Relaxed structures: amorphous SiO2/HfO2 with an oxide layer of 75% Mo and 25% Y

Each slab has the added oxide between SiO2 below and HfO2 above. Learned potentials melted, quenched and relaxed it. DFT then relaxed only its middle, for up to 12 steps.

A slab (Hf24Mo6O117Si24Y2), relaxed in r2SCAN:
173
Lattice="10.5 0 0 0 10.5 0 0 0 30" pbc="T T F"
O 7.79 6.24 5.042
O 10.41 6.859 5.032
O 4.939 6.402 5.093
O 6.233 4.165 5.267
O 9.533 4.225 5.372
O 2.525 7.428 5.416
O 0.733 9.463 5.403
O 2.498 0.951 5.582
Si 6.339 5.727 5.597
Si 9.263 5.832 5.624
O 10.414 1.648 5.688
O 7.831 2.153 5.663
O 5.089 1.95 5.826
Si 0.988 7.881 5.752
Si 1.001 0.464 6.03
Si 6.422 2.822 6.134
Si 9.294 2.764 6.098
Si 3.802 6.824 6.209
Si 3.625 1.691 6.493
O 2.949 3.075 6.98
O 3.467 5.588 7.242
O 6.349 5.993 7.203
O 9.305 6.053 7.248
O 4.55 7.909 7.174
O 0.857 7.606 7.354
O 0.977 0.293 7.635
O 1.061 4.887 7.591
O 3.947 0.714 7.727
O 9.174 3.035 7.721
O 6.599 3.22 7.721
O 7.126 8.416 7.678
Si 2.572 4.368 7.854
Si 5.906 7.375 7.909
Si 0.24 6.236 7.984
O 9.079 9.995 8.367
O 6.504 0.295 8.472
Si 7.905 3.385 8.698
Si 7.565 9.588 8.697
Si 4.971 0.543 8.938
Si 0.048 10.423 8.884
O 2.678 3.953 9.433
O 8.073 4.823 9.495
O 5.669 7.165 9.49
O 0.316 6.402 9.566
O 10.38 1.22 9.822
O 0.762 9.276 9.77
O 4.467 9.767 9.785
O 4.889 1.845 9.893
O 7.775 2.339 9.931
O 7.441 9.001 10.217
Si 6.441 7.823 10.761
Si 2.353 3.743 11.03
Si 8.158 5.291 11.076
Si 0.522 6.202 11.157
Si 1.155 9.125 11.336
Si 0.091 1.451 11.403
O 7.316 6.63 11.407
Si 4.201 9.539 11.374
Si 4.771 1.929 11.509
Si 7.725 2.503 11.545
O 1.197 2.652 11.454
O 1.785 5.216 11.505
O 9.664 5.484 11.624
O 2.735 8.933 11.558
O 3.734 3.184 11.752
O 0.579 7.682 11.837
O 5.375 8.483 11.799
O 0.616 0.019 12.038
O 7.615 4.061 11.962
O 4.199 0.511 12.072
O 9.139 1.848 12.073
O 6.299 1.949 12.107
O 3.774 8.969 14.256
O 3.679 5.744 14.473
O 4.178 1.095 15.147
O 8.778 9.689 15.45
Mo 3.583 9.973 15.588
O 1.749 4.089 15.683
Mo 2.61 5.633 15.774
O 1.568 7.097 15.941
O 1.818 9.944 16.005
O 5.597 7.009 16.24
O 5.464 9.918 16.46
O 7.013 2.945 16.631
O 4.375 3.213 16.789
O 7.859 5.655 16.771
O 9.95 2.598 16.898
Hf 5.356 1.525 16.974
Mo 8.78 9.639 17.117
Y 5.738 4.867 17.23
O 3.575 8.619 17.184
O 3.562 5.6 17.328
O 9.909 7.92 17.289
Y 2.232 2.762 17.421
Mo 5.465 8.226 17.441
O 7.633 0.656 17.506
Hf 1.5 8.468 17.492
O 0.043 5.179 17.641
O 7.311 8.514 17.643
O 3.546 0.886 17.688
Mo 8.453 2.59 17.708
O 10.338 10.384 17.655
Mo 9.206 6.212 17.769
O 8.388 3.983 18.824
O 5.104 7.178 18.888
O 5.729 1.825 18.998
O 1.969 7.121 18.968
O 2.13 4.114 19.163
O 1.642 1.607 19.344
O 5.148 4.536 19.299
O 1.731 9.596 19.32
O 8.849 1.65 19.351
O 8.709 6.552 19.405
O 5.314 9.713 19.353
Hf 3.412 5.639 19.565
O 8.768 9.571 19.559
Hf 3.469 0.388 19.681
Hf 0.032 0.37 19.846
Hf 7.062 0.382 19.827
Hf 5.417 3.207 20.829
O 3.688 1.946 20.854
Hf 1.709 3.099 20.892
Hf 1.72 8.14 20.909
Hf 5.301 8.22 20.945
Hf 8.805 3.233 20.969
O 3.55 7.077 21.04
Hf 8.729 8.007 20.972
O 7.063 1.866 21.132
O 0.047 7.18 21.109
O 6.917 7.173 21.097
O 10.469 1.858 21.191
O 0.019 4.325 21.305
O 3.479 4.434 21.333
O 3.5 9.648 21.323
O 7.096 4.336 21.386
O 0.166 9.672 21.398
O 6.939 9.671 21.407
O 5.282 3.249 23.018
O 8.783 3.25 23.019
O 1.784 3.251 23.018
O 1.781 8.5 23.019
O 5.283 8.5 23.021
O 8.783 8.5 23.021
O 1.784 0.525 23.214
O 5.286 0.525 23.214
O 8.783 0.524 23.219
O 1.786 5.776 23.211
O 5.283 5.775 23.215
O 8.784 5.773 23.218
Hf 0.035 4.662 23.502
Hf 3.534 4.661 23.503
Hf 7.032 4.662 23.503
Hf 0.034 9.911 23.506
Hf 3.533 9.912 23.503
Hf 7.033 9.911 23.508
Hf 1.785 1.998 24.601
Hf 5.284 1.996 24.602
Hf 8.784 1.996 24.603
Hf 1.785 7.245 24.601
Hf 5.283 7.246 24.604
Hf 8.785 7.246 24.604
O 0.034 0.848 25.028
O 3.535 0.849 25.028
O 7.033 0.849 25.032
O 0.034 3.288 24.972
O 3.533 3.289 24.974
O 7.03 3.288 24.974
O 0.037 6.096 25.027
O 3.534 6.098 25.03
O 7.032 6.099 25.028
O 0.034 8.536 24.976
O 3.53 8.539 24.973
O 7.033 8.538 24.979

A slab (Hf24Mo6O117Si24Y2), relaxed in r2SCAN:
173
Lattice="10.5 0 0 0 10.5 0 0 0 30" pbc="T T F"
O 8.519 3.264 5.14
O 7.074 5.351 5.069
O 4.987 6.878 5.229
O 9.658 9.838 5.261
O 0.181 1.954 5.409
O 0.359 4.674 5.421
O 10.15 7.222 5.432
O 5.812 2.971 5.508
O 3.707 4.437 5.544
O 2.232 6.563 5.499
O 7.643 7.976 5.51
Si 7.146 3.866 5.738
Si 6.57 6.749 5.72
Si 9.993 3.36 5.832
Si 3.713 6.039 5.892
Si 9.18 8.419 5.937
Si 0.732 6.16 6.001
Si 0.029 0.477 6.06
O 3.584 1.677 6.152
Si 4.358 3.107 6.241
O 1.559 10.446 6.269
Si 2.772 0.63 7.111
O 6.54 6.491 7.308
O 9.819 3.483 7.443
O 7.267 3.893 7.362
O 9.779 0.637 7.505
O 3.912 6.239 7.496
O 0.684 6.24 7.631
O 9.44 8.628 7.556
O 3.672 9.899 7.713
O 4.418 3.445 7.812
O 2.139 1.494 8.339
Si 8.556 4.02 8.317
Si 5.299 6.483 8.32
O 8.817 5.601 8.64
Si 9.726 9.904 8.581
O 5.236 7.98 8.893
Si 10.294 6.216 8.984
Si 4.069 9.079 9.056
Si 4.483 3.908 9.36
O 5.373 5.278 9.399
O 0.667 10.049 9.368
O 8.19 2.994 9.5
O 8.613 0.138 9.558
Si 1.238 1.077 9.636
O 10.486 2.047 9.83
O 10.106 7.641 9.787
O 2.814 8.323 9.769
O 2.985 4.238 9.857
O 0.582 5.286 10.035
Si 8.931 1.697 10.137
O 4.747 10.058 10.16
O 5.06 2.781 10.412
Si 1.913 4.912 10.856
O 2.028 1.21 11.054
Si 2.583 7.909 11.332
O 6.857 6.336 11.434
Si 10.131 7.981 11.394
O 2.579 6.285 11.473
O 8.584 1.66 11.672
Si 5.01 9.662 11.71
O 1.119 8.404 11.843
O 8.931 9 11.808
O 1.456 3.777 11.922
Si 4.983 2.314 11.968
O 9.488 6.7 12.181
O 3.742 8.733 12.171
O 6.378 8.939 12.227
O 5.378 0.702 12.259
Si 1.984 2.292 12.303
Mo 7.699 7.362 12.455
O 3.551 2.514 12.64
Y 7.74 0.23 12.854
O 6.052 3.129 12.869
O 1.227 1.673 13.609
O 7.527 6.765 14.047
O 8.309 9.362 14.493
O 7.722 1.593 14.623
O 3.832 5.708 14.65
Mo 6.611 2.969 14.674
O 3.378 0.923 14.909
O 0.193 4.302 14.951
O 0.542 9.987 15.076
O 7.393 4.405 15.295
Mo 1.763 1.001 15.357
O 5.711 7.483 15.55
O 5.318 2.587 15.67
Mo 9.457 9.378 15.819
Mo 4.32 6.561 16.024
O 3.175 8.053 16.237
O 1.3 2.422 16.343
O 9.32 7.754 16.421
Y 7.489 6.289 16.454
Mo 0.429 4.27 16.62
O 8.962 0.017 17.022
O 1.806 5.305 16.978
O 2.23 10.439 16.992
O 9.321 5.079 17.087
O 5.341 5.447 17.079
Si 3.486 9.362 17.167
O 4.966 9.942 17.17
O 0.322 3.807 18.658
O 7.368 6.525 18.722
O 3.181 8.919 18.696
O 7.22 1.243 18.922
O 3.707 3.899 18.91
O 7.193 4.042 18.94
O 3.689 6.411 18.933
O 0.152 9.176 18.897
O 7.278 9.225 18.855
O 0.179 1.17 18.97
O 3.676 0.993 19.096
O 0.24 6.328 19.113
Hf 5.604 10.492 19.074
Hf 5.395 5.071 19.235
Hf 8.989 5.149 19.253
Hf 2.021 5.154 19.267
Hf 1.812 10.427 19.306
Hf 8.949 10.394 19.265
Hf 0.223 2.538 20.442
Hf 3.709 2.499 20.438
Hf 7.2 2.585 20.441
Hf 3.631 7.796 20.433
Hf 7.193 7.819 20.361
O 5.339 8.94 20.394
Hf 0.18 7.827 20.456
O 9.038 3.692 20.634
O 1.919 3.701 20.677
O 5.433 3.669 20.711
O 8.925 8.939 20.722
O 5.504 6.418 20.819
O 1.915 8.98 20.776
O 1.895 1.192 20.927
O 5.508 1.175 20.874
O 8.937 1.172 20.896
O 2.014 6.418 20.91
O 8.86 6.42 20.873
O 0.195 2.324 22.566
O 3.692 2.325 22.563
O 7.197 2.321 22.563
O 0.198 7.573 22.56
O 3.692 7.575 22.565
O 7.197 7.572 22.56
O 0.196 5.045 22.762
O 3.696 5.046 22.76
O 7.195 5.044 22.753
O 0.194 10.296 22.757
O 3.694 10.297 22.762
O 7.196 10.293 22.756
Hf 1.944 0.911 23.049
Hf 5.446 0.909 23.046
Hf 8.945 0.911 23.047
Hf 1.946 6.161 23.049
Hf 5.446 6.16 23.044
Hf 8.946 6.159 23.043
Hf 3.695 3.573 24.149
Hf 7.195 3.574 24.146
Hf 0.194 8.822 24.146
Hf 7.196 8.822 24.146
Hf 0.195 3.573 24.153
Hf 3.694 8.824 24.15
O 1.945 2.279 24.524
O 5.445 2.277 24.518
O 8.946 2.279 24.523
O 1.943 7.528 24.523
O 5.447 7.526 24.519
O 8.946 7.528 24.516
O 1.946 4.721 24.576
O 5.446 4.719 24.571
O 8.941 4.721 24.573
O 1.942 9.971 24.574
O 5.446 9.968 24.573
O 8.944 9.97 24.573

A slab (Hf24Mo6O117Si24Y2), relaxed in r2SCAN:
173
Lattice="10.5 0 0 0 10.5 0 0 0 30" pbc="T T F"
O 1.726 0.815 5.03
O 8.563 4.352 5.083
O 4.494 1.259 5.229
O 8.873 7.211 5.163
O 9.904 9.843 5.151
O 7.326 1.817 5.354
O 9.898 2.016 5.388
O 2.766 3.223 5.411
O 5.592 3.574 5.635
Si 0.227 0.651 5.692
Si 2.967 1.622 5.722
Si 8.208 5.837 5.739
O 6.58 5.995 5.692
Si 8.563 2.838 5.769
Si 5.797 2.002 5.896
O 1.761 5.754 5.916
Si 9.53 8.482 5.979
Si 2.728 4.519 6.365
Si 5.654 4.928 6.5
O 0.451 7.987 6.532
O 4.114 5.325 6.626
Si 1.43 6.865 7.067
O 8.553 8.902 7.192
O 0.432 0.506 7.308
O 2.876 1.287 7.316
O 8.64 5.703 7.31
O 8.455 3.114 7.383
O 5.712 1.647 7.467
O 2.737 7.598 7.697
O 2.188 3.916 7.78
O 6.353 4.644 7.947
Si 7.969 4.474 8.157
Si 1.719 0.686 8.291
O 0.811 6.047 8.319
O 6.681 10.021 8.61
Si 8.082 9.222 8.689
Si 5.886 0.914 8.887
O 2.141 9.786 8.946
Si 1.6 4.815 8.97
Si 2.775 8.331 9.143
O 7.93 7.819 9.522
O 1.526 1.668 9.553
O 4.323 8.275 9.634
O 9.129 10.088 9.583
O 0.435 4.024 9.693
O 8.342 4.422 9.687
O 4.514 0.696 9.78
O 6.785 1.87 9.835
O 2.778 5.223 10.007
O 9.595 2.009 10.436
Si 0.577 2.618 10.429
O 1.928 7.627 10.366
Si 9.314 0.488 10.906
Si 7.651 7.512 11.092
Si 2.534 6.335 11.185
Si 4.702 8.175 11.224
Si 8.179 4.567 11.276
Si 4.241 0.594 11.407
Si 6.89 1.854 11.458
O 7.415 5.969 11.463
O 6.268 8.196 11.486
O 0.181 0.061 11.687
O 7.971 0.659 11.823
O 3.93 6.871 11.826
O 1.054 3.009 11.938
O 7.357 3.326 11.915
O 4.274 9.566 11.89
O 2.767 0.998 11.999
O 8.831 8.175 12.015
O 5.445 1.46 12.088
O 9.567 4.739 12.066
O 1.537 5.668 12.256
Si 0.562 4.417 12.649
Mo 1.435 0.198 13.124
O 2.252 9.281 13.387
Mo 9.215 8.441 13.849
O 10.325 9.866 14.08
O 5.255 3.975 14.176
O 0.376 4.219 14.208
O 9.829 6.919 14.434
O 1.702 1.337 14.551
O 7.786 8.79 14.642
O 7.395 5.818 14.862
Hf 9.192 4.816 15.157
Mo 5.771 5.132 15.327
O 8.133 3.185 15.366
O 4.611 6.359 15.456
O 4.349 1.793 15.86
Mo 2.64 1.915 16.151
Y 6.626 2.031 16.268
O 6.099 10.229 16.513
O 2.357 3.512 16.871
O 9.832 5.167 16.916
O 5.781 4.141 16.97
O 0.764 8.119 16.966
O 2.244 0.809 17.352
O 8.33 9.088 17.706
O 7.663 1.191 18.002
Mo 6.855 9.864 18.049
O 7.4 6.204 18.496
Mo 0.839 8.154 18.636
Hf 9.112 5.049 18.74
Y 2.251 4.536 18.877
Hf 5.975 4.855 18.932
O 7.747 3.632 18.996
O 2.41 9.002 18.974
O 9.672 7.407 19.232
O 6.098 8.539 19.212
O 5.686 0.527 19.294
O 0.145 3.823 19.332
O 4.157 5.677 19.267
O 1.403 6.508 19.476
O 0.275 9.764 19.765
Hf 7.28 1.805 19.937
O 5.497 3.132 19.988
O 2.406 2.91 20.344
Hf 7.637 7.45 20.257
O 7.79 10.127 20.332
O 8.877 5.643 20.733
O 6.297 5.853 20.781
O 9.155 1.781 20.885
Hf 2.278 9.812 20.859
Hf 5.487 9.921 21.006
Hf 0.43 2.889 21.078
O 3.861 8.515 21.115
O 3.742 0.67 21.194
Hf 4.486 6.491 21.233
Hf 0.025 6.613 21.237
Hf 9.566 10.162 21.285
Hf 4.171 2.738 21.384
O 9.094 8.178 21.566
O 1.033 0.95 21.681
O 6.271 1.289 21.74
O 0.908 4.779 21.743
O 1.249 8.271 21.741
O 3.843 4.712 21.756
O 6.369 8.188 21.752
O 5.123 2.968 23.34
O 10.373 2.968 23.334
O 5.121 6.47 23.341
O 10.371 6.469 23.336
O 5.12 9.969 23.341
O 10.371 9.967 23.335
O 2.402 2.969 23.534
O 7.65 2.969 23.538
O 2.4 6.468 23.535
O 7.648 6.472 23.538
O 2.399 9.969 23.535
O 7.648 9.97 23.538
Hf 1.288 1.219 23.818
Hf 6.537 1.22 23.826
Hf 1.289 4.717 23.819
Hf 6.539 4.72 23.825
Hf 1.287 8.218 23.819
Hf 6.535 8.22 23.828
Hf 3.874 2.967 24.925
Hf 9.126 2.969 24.922
Hf 3.872 6.467 24.925
Hf 9.124 6.469 24.922
Hf 3.871 9.968 24.925
Hf 9.124 9.969 24.922
O 2.726 1.22 25.348
O 5.168 1.218 25.298
O 10.419 1.22 25.29
O 2.728 4.719 25.349
O 5.168 4.718 25.295
O 7.98 4.721 25.35
O 10.42 4.717 25.29
O 2.726 8.219 25.347
O 5.167 8.219 25.3
O 10.419 8.219 25.293
O 7.979 1.22 25.351
O 7.979 8.221 25.351

A slab (Hf24Mo6O117Si24Y2), relaxed in r2SCAN:
173
Lattice="10.5 0 0 0 10.5 0 0 0 30" pbc="T T F"
O 9.453 1.031 5.133
O 2.692 1.472 5.146
O 0.976 9.902 5.125
O 9.105 8.671 5.332
O 3.424 9.337 5.318
O 3.265 4.152 5.368
O 4.354 6.725 5.391
O 8.498 3.562 5.515
Si 9.963 10.041 5.645
Si 2.359 10.477 5.74
O 0.69 3.065 5.763
O 5.934 4.643 5.803
Si 9.647 2.476 5.928
Si 2.338 2.895 5.896
O 8.193 6.123 5.859
Si 4.397 5.188 6.006
Si 4.208 8.184 6.138
Si 7.524 4.675 6.243
O 5.645 8.907 6.417
Si 8.807 7.499 6.465
O 10.143 7.243 7.328
O 9.979 10.101 7.267
O 2.252 0.192 7.372
O 9.347 2.107 7.491
O 2.799 2.696 7.452
O 3.351 7.867 7.491
O 7.481 0.161 7.619
O 3.961 5.355 7.575
O 7.769 8.031 7.572
Si 6.704 9.219 7.602
O 7.533 4.379 7.83
Si 9.003 0.622 8.048
Si 2.952 1.328 8.317
Si 3.072 6.487 8.327
O 1.5 6.109 8.46
O 4.458 0.77 8.581
Si 10.458 6.58 8.8
O 5.878 9.111 8.993
O 9.339 5.446 9.186
Si 7.879 4.694 9.33
O 9.204 0.789 9.621
O 2.33 1.77 9.744
O 3.921 6.555 9.741
Si 5.118 10.318 9.735
O 6.577 5.521 9.836
O 8.011 3.258 10.06
O 10.417 7.466 10.199
Si 8.931 2.045 10.625
Si 5.142 5.841 10.564
O 3.855 9.699 10.598
O 6.141 0.515 10.732
O 10.289 2.796 11.008
O 4.554 4.439 11.12
Si 2.373 2.116 11.325
O 8.209 6.923 11.641
Si 9.822 6.901 11.636
O 10.399 5.391 11.8
O 5.581 6.787 11.812
O 1.685 0.719 11.923
O 8.354 1.302 11.923
O 1.884 3.569 11.852
O 3.849 2.097 11.989
Si 6.759 1.139 12.124
O 6.27 2.67 12.099
Si 0.312 3.877 12.095
Mo 2.878 9.817 12.154
Si 4.85 3.371 12.297
O 2.108 8.342 12.345
Si 6.967 6.685 12.683
O 10.195 7.726 13.01
O 6.435 0.203 13.357
O 7.205 5.232 13.357
O 3.947 10.024 13.493
O 10.36 3.459 13.588
O 4.933 4.079 13.754
O 6.843 7.821 13.812
O 1.427 5.975 14.261
Si 6.445 4.233 14.443
O 1.593 1.26 14.517
Hf 5.725 9.252 14.496
O 7.117 2.804 14.665
Mo 0.349 7.177 14.693
Mo 0.388 2.338 15.01
O 4.121 8.153 15.243
O 9.567 1.334 15.58
O 3.754 2.417 15.598
O 9.603 6.285 15.656
O 1.299 8.333 15.655
O 6.572 4.967 15.904
O 9.126 8.979 15.851
O 6.538 9.797 16.159
O 1.021 3.297 16.336
Y 7.705 2.024 16.541
O 2.707 6.406 16.73
O 3.428 10.366 16.662
Mo 3.165 8.019 16.761
Mo 3.813 1.538 17.022
Hf 8.197 5.517 16.968
O 8.917 3.69 17.213
Mo 8.088 9.059 17.186
O 7.257 7.395 17.282
O 5.578 1.849 17.625
O 7.957 0.261 17.943
O 4.571 7.943 17.854
O 2.75 2.337 18.26
Y 0.413 3.888 18.459
O 2.035 8.538 18.549
O 9.634 5.896 18.55
O 9.384 8.629 18.554
O 7.135 5.372 18.821
O 1.657 5.662 19.033
Hf 5.858 7.074 19.198
Hf 0.464 7.321 19.219
O 6.747 9.002 19.166
Hf 6.165 0.484 19.287
O 7.539 2.238 19.303
O 4.648 5.198 19.374
Hf 5.985 3.622 19.476
O 4.246 10.379 19.466
O 0.531 2.063 19.649
O 4.737 2.298 20.167
Hf 2.659 1.971 20.329
Hf 3.04 9.072 20.333
O 9.624 3.954 20.485
Hf 8.508 5.561 20.484
Hf 3.033 5.69 20.473
O 4.308 7.465 20.463
Hf 8.428 9.027 20.515
Hf 9.19 1.921 20.566
O 9.658 0.01 20.663
O 9.642 7.31 20.765
O 2.213 3.839 20.928
O 7.065 7.166 20.889
O 1.773 7.379 20.922
O 2.011 0.208 20.997
O 7.073 0.237 21.01
O 6.955 4.114 21.053
O 3.062 2.055 22.612
O 8.312 2.054 22.614
O 3.061 5.549 22.61
O 8.311 5.551 22.615
O 3.06 9.054 22.608
O 8.309 9.052 22.613
O 5.783 2.05 22.802
O 0.534 2.058 22.808
O 5.783 5.547 22.807
O 0.532 5.553 22.806
O 5.782 9.048 22.804
O 0.532 9.054 22.808
Hf 1.648 0.305 23.094
Hf 6.899 0.3 23.095
Hf 1.651 3.805 23.096
Hf 6.901 3.799 23.095
Hf 1.646 7.303 23.092
Hf 6.897 7.299 23.096
Hf 4.316 2.049 24.196
Hf 9.564 2.054 24.199
Hf 4.312 5.546 24.196
Hf 9.564 5.551 24.199
Hf 4.31 9.048 24.193
Hf 9.561 9.052 24.198
O 0.209 0.304 24.62
O 3.018 0.3 24.567
O 5.46 0.299 24.617
O 8.267 0.303 24.57
O 0.212 3.805 24.625
O 3.02 3.803 24.572
O 5.463 3.795 24.621
O 8.27 3.803 24.572
O 0.208 7.301 24.621
O 3.016 7.304 24.563
O 5.457 7.297 24.619
O 8.266 7.305 24.57

A slab (Hf24Mo6O117Si24Y2), relaxed in r2SCAN:
173
Lattice="10.5 0 0 0 10.5 0 0 0 30" pbc="T T F"
O 9.097 1.572 5.052
O 8.231 4.339 5.14
O 7.171 6.848 5.142
O 8.261 9.441 5.197
O 0.413 10.182 5.441
Si 9.341 0.075 5.703
Si 8.939 3.014 5.844
O 5.529 4.785 5.812
Si 7.1 5.345 5.822
Si 7.196 8.347 5.83
O 5.653 8.899 5.847
O 3.192 10.084 5.793
O 5.599 0.946 6.026
O 2.897 3.779 6.265
O 10.487 3.394 6.354
Si 4.717 10.113 6.413
Si 1.708 10.411 6.425
O 1.726 1.472 6.863
O 7.702 2.66 6.867
Si 1.526 3.075 6.929
Si 4.393 4.19 6.871
Si 6.295 1.896 7.164
O 9.164 0.213 7.321
O 7.541 5.536 7.382
O 7.702 8.119 7.359
O 5.116 2.912 7.566
O 1.435 9.415 7.681
O 4.487 10.1 8.022
O 4.138 5.215 8.103
Si 7.386 6.855 8.326
O 6.744 0.899 8.356
O 1.603 3.578 8.462
Si 8.28 0.438 8.641
O 5.848 6.997 8.824
Si 1.396 8.908 9.219
Si 5.057 5.685 9.354
O 1.571 7.299 9.404
O 7.915 9.561 9.425
O 8.533 6.95 9.463
Si 4.249 10.111 9.639
O 9.006 1.422 9.659
O 6.244 4.633 9.722
O 10.386 9.129 9.875
O 2.725 9.589 9.918
Si 1.687 3.598 10.074
O 4.368 1.105 10.243
O 5.434 9.287 10.448
O 3.211 3.353 10.543
Si 9.235 8.03 10.487
O 1.202 5.019 10.644
O 4.211 5.997 10.671
O 0.819 2.407 10.768
Si 6.993 9.599 10.786
Si 1.214 6.616 10.853
Si 8.349 1.654 11.133
O 8.024 3.215 11.149
Si 6.71 4.137 11.199
Si 4.231 2.336 11.259
O 7.12 0.612 11.369
O 10.249 7.093 11.369
O 7.987 8.512 11.533
O 5.541 3.135 11.674
O 2.321 7.145 11.934
Si 0.448 1.811 12.228
O 6.992 5.344 12.193
Si 3.741 6.371 12.177
O 9.439 1.305 12.257
O 1.436 0.635 12.808
O 3.764 1.824 12.753
O 3.215 5.031 12.983
O 4.926 7.02 13.035
O 0.853 2.849 13.413
Hf 6.693 6.396 13.844
Mo 2.419 1.789 13.976
O 5.459 10.14 14.12
O 0.759 5.409 14.195
O 8.728 6.903 14.191
Si 2.352 5.007 14.343
O 5.616 2.21 14.626
O 2.614 3.482 14.966
O 6.448 4.87 15.075
O 8.202 2.6 15.223
Mo 10.175 6.56 15.184
O 2.59 0.798 15.311
O 6.371 7.747 15.309
O 2.904 5.93 15.527
Mo 5.24 9.142 15.47
O 3.527 8.605 15.574
Mo 6.432 3.148 15.741
O 0.714 7.87 15.734
O 9.13 0.074 16.037
O 9.644 5.837 16.636
Mo 8.905 1.623 16.699
O 10.423 2.491 16.968
O 5.061 3.178 17.007
Hf 2.551 7.534 17.034
O 5.659 9.93 16.995
Y 3.127 4.324 17.145
O 7.269 2.387 17.395
O 4.525 6.328 17.522
O 1.71 5.9 17.861
O 3.611 8.458 18.478
O 9.097 0.927 18.619
O 1.192 8.171 18.636
O 4.112 0.946 18.731
O 1.918 3.508 18.735
O 6.741 4.879 18.8
O 9.191 7.939 18.834
O 1.061 0.79 18.908
O 9.645 4.455 18.982
O 6.271 7.769 18.968
O 6.506 0.798 19.144
Hf 5.323 2.488 19.104
O 4.311 4.376 19.07
Mo 5.389 6.089 19.092
Hf 10.473 6.307 19.066
Hf 5.203 9.713 19.134
Hf 0.123 2.613 19.163
Hf 10.402 9.685 19.223
O 3.979 6.371 20.328
Hf 2.614 8.029 20.326
Y 2.667 0.909 20.375
Hf 8.07 4.45 20.443
Hf 7.838 7.901 20.435
Hf 7.919 0.946 20.475
Hf 2.762 4.257 20.456
O 9.114 2.613 20.61
O 3.957 2.67 20.709
O 1.338 6.167 20.661
O 9.085 6.226 20.679
O 3.882 9.538 20.69
O 9.029 9.718 20.667
O 6.613 2.799 20.752
O 1.184 9.493 20.84
O 1.256 2.777 20.925
O 6.549 6.133 20.897
O 6.525 9.543 20.866
O 2.418 0.906 22.538
O 7.67 0.914 22.545
O 2.42 4.41 22.539
O 7.67 4.404 22.545
O 2.42 7.908 22.543
O 7.669 7.908 22.544
O 5.142 0.91 22.734
O 10.391 0.908 22.734
O 5.142 4.407 22.738
O 10.392 4.41 22.736
O 5.143 7.908 22.738
O 10.391 7.909 22.737
Hf 1.006 2.659 23.02
Hf 6.26 2.659 23.03
Hf 1.008 6.16 23.026
Hf 6.257 6.157 23.027
Hf 1.007 9.659 23.024
Hf 6.257 9.66 23.025
Hf 3.67 0.907 24.123
Hf 8.923 0.908 24.128
Hf 3.67 4.406 24.126
Hf 8.923 4.407 24.129
Hf 3.671 7.907 24.127
Hf 8.922 7.908 24.128
O 2.376 2.659 24.493
O 7.627 2.661 24.508
O 10.071 2.657 24.549
O 2.376 6.159 24.501
O 7.627 6.16 24.5
O 2.377 9.662 24.498
O 4.817 9.658 24.549
O 7.627 9.662 24.498
O 4.818 2.656 24.552
O 4.818 6.157 24.552
O 10.069 6.158 24.552
O 10.069 9.659 24.552
